Relaxed structures from a DFT study of EtSH adsorbed on fluorinated monoclinic ZrO2(-111), with 18.0 F per nm²

They can include metastable forms and reference structures, such as a clean host or a free molecule. Learned potentials proposed many of the starting structures, and made any amorphous part.

A slab (C2F48H6O48SZr36), relaxed in r2SCAN+rVV10 with the first 48 atoms held:
141
Lattice="11.9703 0 0 -4.9808 11.1149 0 0 0 32" pbc="T T F"
F 9.416 1.998 5.005
F 3.769 5.708 5.004
F -1.879 9.416 5
F 6.556 1.361 5.582
F 0.907 5.067 5.582
F 7.224 8.771 5.582
F 2.499 2.95 5.812
F 8.819 6.657 5.812
F 3.168 10.36 5.813
F -0.054 2.424 5.918
F 6.268 6.127 5.92
F 0.618 9.832 5.919
F 1.662 0.015 6.116
F 7.983 3.722 6.116
F 2.332 7.427 6.116
F 10.669 0.321 6.457
F 5.018 4.027 6.457
F -0.633 7.733 6.457
Zr 9.733 2.516 6.792
Zr 4.082 6.221 6.792
Zr -1.568 9.925 6.79
O 4.276 0.652 6.855
O -1.375 4.358 6.854
O 4.945 8.062 6.856
Zr 6.382 0.217 7.083
Zr 0.731 3.923 7.081
Zr 7.05 7.628 7.082
Zr 3.832 2.529 7.253
Zr -1.818 6.235 7.253
Zr 4.502 9.94 7.253
F 8.421 0.907 7.529
F 2.77 4.612 7.528
F -2.88 8.319 7.529
Zr 0.495 0.382 7.725
Zr 6.815 4.087 7.724
Zr 1.165 7.793 7.724
F 1.828 2.098 7.913
F 8.149 5.802 7.914
F 2.499 9.507 7.915
O 5.924 2.207 7.965
O 0.273 5.912 7.965
O 6.593 9.617 7.966
O -0.662 2.122 8.224
O 5.658 5.827 8.225
O 0.008 9.533 8.225
O 8.57 3.279 8.473
O 2.92 6.984 8.473
O -2.73 10.69 8.473
O 3.852 2.961 9.201
O -1.796 6.675 9.192
O 4.522 10.376 9.212
O 6.667 0.249 9.541
O 1.009 3.945 9.514
O 7.321 7.656 9.519
O 0.221 0.29 9.844
O 6.549 3.991 9.841
O 0.894 7.702 9.84
Zr 5.545 2.03 10.148
Zr -0.087 5.723 10.121
Zr 6.217 9.438 10.157
O 4.245 0.466 10.306
Zr -0.279 2.368 10.334
O -1.405 4.169 10.288
Zr 6.035 6.069 10.325
O 4.921 7.869 10.322
Zr 0.393 9.785 10.342
Zr 8.616 3.546 10.526
O 4.069 5.442 10.541
Zr 2.953 7.238 10.538
Zr -2.693 10.95 10.543
O 9.722 1.737 10.573
O -1.568 9.149 10.576
Zr -2.873 7.588 10.738
Zr 8.447 0.16 10.779
Zr 2.791 3.879 10.762
O 1.786 1.906 11.028
O 8.095 5.613 11.028
O 2.455 9.311 11.038
O 7.326 1.963 11.402
O 1.664 5.657 11.369
O -3.971 9.37 11.368
O 4.502 2.953 11.699
O -1.181 6.619 11.669
O 5.131 10.31 11.739
O -0.24 2.684 12.387
O 6.05 6.285 12.401
O 0.457 10.122 12.401
O 3.297 7.435 12.639
O 2.633 0.071 12.676
O 8.954 3.783 12.65
F 0.161 0.134 12.936
O 2.394 3.703 12.908
O -3.245 7.392 12.882
F 0.816 7.544 12.939
O 3.084 11.089 12.959
Zr 1.494 1.835 13.122
Zr 7.818 5.532 13.136
Zr 2.18 9.218 13.13
F 6.491 3.779 13.192
F -0.106 5.007 13.361
F 6.288 8.662 13.384
F 5.548 1.389 13.475
Zr 7.703 1.986 13.646
Zr -1.172 7.067 13.615
Zr 4.433 3.385 13.718
Zr 5.218 10.764 13.749
Zr 1.943 5.723 13.762
Zr -3.627 9.399 13.758
O 9.764 1.56 13.886
O -1.517 8.968 13.906
O 4.018 5.299 14.012
Zr -1.401 3.418 14.114
Zr 4.912 7.096 14.083
Zr -0.713 10.835 14.126
F 4.015 9.162 14.299
F 3.232 1.844 14.434
F -2.361 5.563 14.422
F 0.322 2.163 14.75
F 6.691 5.974 14.761
F 1.049 9.627 14.76
F 8.464 3.411 14.97
F 2.68 7.231 14.955
F 6.769 10.314 15.023
F -2.756 10.783 15.032
F 0.166 6.681 15.06
F 7.303 1.077 15.271
F 1.777 4.565 15.268
F 8.289 8.206 15.26
F 5.386 3.192 15.374
F 4.621 0.198 15.922
F -1.05 3.911 15.902
F 5.183 7.617 15.899
H 3.061 9.114 16.594
S 4.525 11.022 16.587
H 5.471 10.141 16.956
H 2.232 10.637 16.965
C 3.107 10.029 17.182
C 3.243 9.724 18.66
H 4.124 9.112 18.858
H 2.365 9.165 18.989
H 3.311 10.636 19.252

A slab (C2F48H6O48SZr36), relaxed in r2SCAN+rVV10 with the first 48 atoms held:
141
Lattice="11.9703 0 0 -4.9808 11.1149 0 0 0 32" pbc="T T F"
F 9.416 1.998 5.005
F 3.769 5.708 5.004
F -1.879 9.416 5
F 6.556 1.361 5.582
F 0.907 5.067 5.582
F 7.224 8.771 5.582
F 2.499 2.95 5.812
F 8.819 6.657 5.812
F 3.168 10.36 5.813
F -0.054 2.424 5.918
F 6.268 6.127 5.92
F 0.618 9.832 5.919
F 1.662 0.015 6.116
F 7.983 3.722 6.116
F 2.332 7.427 6.116
F 10.669 0.321 6.457
F 5.018 4.027 6.457
F -0.633 7.733 6.457
Zr 9.733 2.516 6.792
Zr 4.082 6.221 6.792
Zr -1.568 9.925 6.79
O 4.276 0.652 6.855
O -1.375 4.358 6.854
O 4.945 8.062 6.856
Zr 6.382 0.217 7.083
Zr 0.731 3.923 7.081
Zr 7.05 7.628 7.082
Zr 3.832 2.529 7.253
Zr -1.818 6.235 7.253
Zr 4.502 9.94 7.253
F 8.421 0.907 7.529
F 2.77 4.612 7.528
F -2.88 8.319 7.529
Zr 0.495 0.382 7.725
Zr 6.815 4.087 7.724
Zr 1.165 7.793 7.724
F 1.828 2.098 7.913
F 8.149 5.802 7.914
F 2.499 9.507 7.915
O 5.924 2.207 7.965
O 0.273 5.912 7.965
O 6.593 9.617 7.966
O -0.662 2.122 8.224
O 5.658 5.827 8.225
O 0.008 9.533 8.225
O 8.57 3.279 8.473
O 2.92 6.984 8.473
O -2.73 10.69 8.473
O 3.854 2.959 9.197
O -1.797 6.676 9.193
O 4.522 10.377 9.213
O 6.667 0.245 9.536
O 1.006 3.943 9.505
O 7.319 7.663 9.519
O 0.222 0.29 9.843
O 6.546 3.988 9.84
O 0.893 7.701 9.838
Zr 5.56 2.019 10.13
Zr -0.092 5.724 10.121
Zr 6.211 9.441 10.158
O 4.251 0.465 10.313
Zr -0.283 2.364 10.333
O -1.403 4.168 10.288
Zr 6.035 6.071 10.328
O 4.917 7.87 10.319
Zr 0.392 9.777 10.34
Zr 8.612 3.546 10.536
Zr 2.953 7.238 10.539
Zr -2.692 10.951 10.541
O 9.726 1.74 10.571
O 4.069 5.438 10.551
O -1.575 9.15 10.566
Zr 2.772 3.883 10.742
Zr -2.877 7.59 10.736
Zr 8.444 0.168 10.791
O 1.783 1.907 11.031
O 8.091 5.621 11.018
O 2.456 9.306 11.039
O 7.332 1.958 11.396
O 1.663 5.658 11.359
O -3.973 9.374 11.375
O 4.48 2.943 11.675
O -1.175 6.628 11.672
O 5.129 10.324 11.745
O -0.233 2.676 12.393
O 6.055 6.317 12.399
O 0.432 10.052 12.402
O 8.987 3.826 12.641
O 2.645 0.076 12.672
O 3.309 7.436 12.654
F 0.16 0.139 12.939
O 2.405 3.705 12.895
O -3.241 7.395 12.881
O 3.059 11.086 12.945
F 6.5 3.811 12.974
F 0.837 7.512 12.96
Zr 1.508 1.834 13.133
Zr 7.828 5.539 13.133
Zr 2.183 9.217 13.134
F 5.53 1.307 13.349
F -0.097 5.002 13.362
F 6.264 8.663 13.37
Zr 4.484 3.373 13.628
Zr -1.16 7.062 13.619
Zr 7.602 1.985 13.724
Zr 5.197 10.787 13.749
Zr 1.955 5.697 13.779
Zr -3.653 9.394 13.752
O 9.702 1.574 13.869
O 4.051 5.254 14.03
O -1.546 8.954 13.95
Zr -1.417 3.407 14.078
Zr 4.914 7.089 14.082
Zr -0.723 10.807 14.114
F 3.282 1.881 14.43
F -2.357 5.574 14.436
F 4.002 9.191 14.351
F 0.312 2.131 14.747
F 6.675 5.907 14.755
F 1.037 9.595 14.764
F 8.407 3.428 14.953
F 2.73 7.17 14.982
F 6.741 10.294 15.007
F -2.793 10.819 15.008
F 5.783 2.999 15.085
F 0.176 6.663 15.07
F 7.323 0.888 15.253
F 1.769 4.529 15.273
F 8.228 8.206 15.256
F 4.611 0.215 15.897
F -1.095 3.858 15.887
F 5.235 7.611 15.887
S 9.556 0.129 16.633
H 3.512 10.441 16.798
H 0.488 0.416 17.03
H 6.068 9.418 17.159
C 5.781 10.335 17.667
C -0.019 0.122 17.948
H -0.322 1.024 18.479
H 5.25 10.084 18.585
H -4.28 10.698 18.566

A slab (C2F48H6O48SZr36), relaxed in r2SCAN+rVV10 with the first 48 atoms held:
141
Lattice="11.9703 0 0 -4.9808 11.1149 0 0 0 32" pbc="T T F"
F 9.416 1.998 5.005
F 3.769 5.708 5.004
F -1.879 9.416 5
F 6.556 1.361 5.582
F 0.907 5.067 5.582
F 7.224 8.771 5.582
F 2.499 2.95 5.812
F 8.819 6.657 5.812
F 3.168 10.36 5.813
F -0.054 2.424 5.918
F 6.268 6.127 5.92
F 0.618 9.832 5.919
F 1.662 0.015 6.116
F 7.983 3.722 6.116
F 2.332 7.427 6.116
F 10.669 0.321 6.457
F 5.018 4.027 6.457
F -0.633 7.733 6.457
Zr 9.733 2.516 6.792
Zr 4.082 6.221 6.792
Zr -1.568 9.925 6.79
O 4.276 0.652 6.855
O -1.375 4.358 6.854
O 4.945 8.062 6.856
Zr 6.382 0.217 7.083
Zr 0.731 3.923 7.081
Zr 7.05 7.628 7.082
Zr 3.832 2.529 7.253
Zr -1.818 6.235 7.253
Zr 4.502 9.94 7.253
F 8.421 0.907 7.529
F 2.77 4.612 7.528
F -2.88 8.319 7.529
Zr 0.495 0.382 7.725
Zr 6.815 4.087 7.724
Zr 1.165 7.793 7.724
F 1.828 2.098 7.913
F 8.149 5.802 7.914
F 2.499 9.507 7.915
O 5.924 2.207 7.965
O 0.273 5.912 7.965
O 6.593 9.617 7.966
O -0.662 2.122 8.224
O 5.658 5.827 8.225
O 0.008 9.533 8.225
O 8.57 3.279 8.473
O 2.92 6.984 8.473
O -2.73 10.69 8.473
O 3.854 2.961 9.196
O -1.798 6.675 9.193
O 4.523 10.377 9.213
O 6.667 0.245 9.534
O 1.005 3.943 9.505
O 7.319 7.662 9.52
O 0.222 0.29 9.844
O 6.546 3.989 9.84
O 0.893 7.701 9.838
Zr 5.56 2.019 10.129
Zr -0.092 5.724 10.121
Zr 6.213 9.44 10.158
O 4.25 0.465 10.309
Zr -0.282 2.364 10.334
O -1.403 4.168 10.291
Zr 6.036 6.071 10.33
O 4.917 7.871 10.319
Zr 0.391 9.778 10.337
Zr 8.612 3.546 10.536
Zr 2.954 7.237 10.539
Zr -2.693 10.952 10.542
O 9.726 1.739 10.57
O 4.071 5.438 10.553
O -1.575 9.15 10.566
Zr 2.773 3.881 10.743
Zr -2.877 7.591 10.739
Zr 8.445 0.169 10.786
O 1.783 1.908 11.03
O 8.094 5.618 11.021
O 2.457 9.307 11.034
O 7.332 1.958 11.392
O 1.663 5.656 11.358
O -3.973 9.375 11.375
O 4.481 2.939 11.675
O -1.175 6.628 11.673
O 5.131 10.323 11.747
O -0.235 2.675 12.393
O 6.06 6.327 12.4
O 0.432 10.06 12.397
O 8.98 3.811 12.649
O 2.644 0.079 12.672
O 3.305 7.435 12.655
F 0.159 0.138 12.947
O 2.406 3.704 12.895
O -3.24 7.398 12.881
O 3.062 11.091 12.94
F 6.499 3.814 12.974
F 0.838 7.515 12.958
Zr 1.506 1.835 13.133
Zr 7.83 5.54 13.133
Zr 2.183 9.221 13.124
F 5.541 1.31 13.357
F -0.096 5.002 13.364
F 6.264 8.672 13.382
Zr 4.487 3.37 13.631
Zr -1.158 7.063 13.62
Zr 7.616 1.993 13.715
Zr 5.191 10.777 13.748
Zr 1.959 5.696 13.774
Zr -3.651 9.397 13.762
O 9.712 1.565 13.89
O -1.542 8.956 13.944
O 4.058 5.252 14.022
Zr -1.411 3.405 14.091
Zr 4.915 7.089 14.09
Zr -0.721 10.81 14.112
F 3.992 9.186 14.346
F 3.284 1.878 14.429
F -2.358 5.574 14.431
F 0.321 2.151 14.749
F 6.675 5.903 14.755
F 1.031 9.592 14.752
F 8.42 3.425 14.965
F 2.745 7.154 14.99
F 6.743 10.311 15.021
F -2.779 10.814 15.014
F 5.784 3.009 15.091
F 0.182 6.67 15.069
F 7.353 0.905 15.253
F 1.779 4.534 15.272
F 8.236 8.202 15.258
F 4.635 0.223 15.893
F -1.08 3.892 15.886
F 5.256 7.627 15.885
H 2.503 9.101 16.615
S 9.74 0.07 16.688
H 5.549 10.171 17.078
H 7.525 0.351 17.433
C 2.86 9.326 17.616
C 3.319 10.763 17.732
H 3.66 8.626 17.857
H 2.033 9.157 18.309
H 3.628 11.01 18.748

A slab (C2F48H6O48SZr36), relaxed in r2SCAN+rVV10 with the first 48 atoms held:
141
Lattice="11.9703 0 0 -4.9808 11.1149 0 0 0 32" pbc="T T F"
F 9.416 1.998 5.005
F 3.769 5.708 5.004
F -1.879 9.416 5
F 6.556 1.361 5.582
F 0.907 5.067 5.582
F 7.224 8.771 5.582
F 2.499 2.95 5.812
F 8.819 6.657 5.812
F 3.168 10.36 5.813
F -0.054 2.424 5.918
F 6.268 6.127 5.92
F 0.618 9.832 5.919
F 1.662 0.015 6.116
F 7.983 3.722 6.116
F 2.332 7.427 6.116
F 10.669 0.321 6.457
F 5.018 4.027 6.457
F -0.633 7.733 6.457
Zr 9.733 2.516 6.792
Zr 4.082 6.221 6.792
Zr -1.568 9.925 6.79
O 4.276 0.652 6.855
O -1.375 4.358 6.854
O 4.945 8.062 6.856
Zr 6.382 0.217 7.083
Zr 0.731 3.923 7.081
Zr 7.05 7.628 7.082
Zr 3.832 2.529 7.253
Zr -1.818 6.235 7.253
Zr 4.502 9.94 7.253
F 8.421 0.907 7.529
F 2.77 4.612 7.528
F -2.88 8.319 7.529
Zr 0.495 0.382 7.725
Zr 6.815 4.087 7.724
Zr 1.165 7.793 7.724
F 1.828 2.098 7.913
F 8.149 5.802 7.914
F 2.499 9.507 7.915
O 5.924 2.207 7.965
O 0.273 5.912 7.965
O 6.593 9.617 7.966
O -0.662 2.122 8.224
O 5.658 5.827 8.225
O 0.008 9.533 8.225
O 8.57 3.279 8.473
O 2.92 6.984 8.473
O -2.73 10.69 8.473
O 3.853 2.97 9.192
O -1.8 6.671 9.214
O 4.522 10.371 9.2
O 6.658 0.239 9.511
O 1.001 3.951 9.521
O 7.337 7.657 9.543
O 0.229 0.286 9.84
O 6.546 3.999 9.841
O 0.891 7.701 9.843
Zr 5.563 2.018 10.12
Zr 6.214 9.439 10.149
Zr -0.104 5.736 10.16
O 4.246 0.463 10.29
Zr -0.283 2.364 10.324
O -1.397 4.165 10.326
Zr 6.046 6.08 10.346
O 4.915 7.875 10.305
Zr 0.39 9.777 10.332
O 9.721 1.738 10.54
Zr 8.602 3.534 10.539
Zr 2.958 7.245 10.544
Zr -2.685 10.953 10.523
O 4.084 5.444 10.579
O -1.579 9.146 10.574
Zr 2.777 3.884 10.738
Zr 8.442 0.176 10.76
Zr -2.854 7.568 10.785
O 1.779 1.905 11.031
O 8.11 5.607 11.049
O 2.452 9.318 11.027
O 7.312 1.952 11.362
O 1.682 5.668 11.367
O -3.976 9.371 11.402
O 4.468 2.916 11.666
O -1.185 6.616 11.741
O 5.17 10.364 11.697
O -0.265 2.576 12.4
O 6.114 6.421 12.405
O 0.423 10.083 12.391
O 2.641 0.065 12.648
O 8.941 3.713 12.632
O 3.308 7.488 12.673
O 8.044 0.001 12.906
O 2.406 3.686 12.884
F 6.462 3.846 12.931
O -3.23 7.39 12.98
F 0.835 7.544 12.954
Zr 1.505 1.821 13.139
Zr 7.829 5.508 13.144
Zr 2.171 9.246 13.12
F 0.169 0.074 13.188
F 5.551 1.305 13.35
F -0.014 4.958 13.374
F 6.216 8.807 13.479
Zr 4.479 3.372 13.61
Zr -3.599 9.402 13.651
Zr 5.099 10.801 13.718
Zr 7.593 2.028 13.761
Zr 2.02 5.694 13.767
Zr -1.099 7.067 13.756
O 4.131 5.271 13.911
O 9.664 1.599 14.02
O -1.537 8.976 13.95
Zr -1.399 3.386 14.067
Zr 4.939 7.137 14.131
Zr -0.725 10.837 14.099
F -2.277 5.428 14.25
F 3.301 1.859 14.414
F 3.899 9.261 14.435
F 0.379 2.266 14.76
F 6.705 5.946 14.767
F 1.005 9.59 14.754
F 8.309 3.556 14.935
F 0.435 6.601 15.041
F 2.877 7.093 15.026
F -2.855 10.866 14.959
F 5.811 2.975 15.054
F 7.428 0.87 15.268
F 1.973 4.5 15.267
F 7.94 8.567 15.3
F 6.036 10.627 15.383
F 4.589 0.205 15.9
F -1.123 3.916 15.879
F 5.264 7.616 15.926
S -2.063 7.062 16.487
H -0.376 8.747 16.817
H -1.096 6.209 16.876
H -2.034 9.367 16.895
C -1.368 8.573 17.235
C -1.332 8.494 18.748
H -0.677 7.691 19.088
H -0.947 9.435 19.146
H -2.327 8.326 19.157
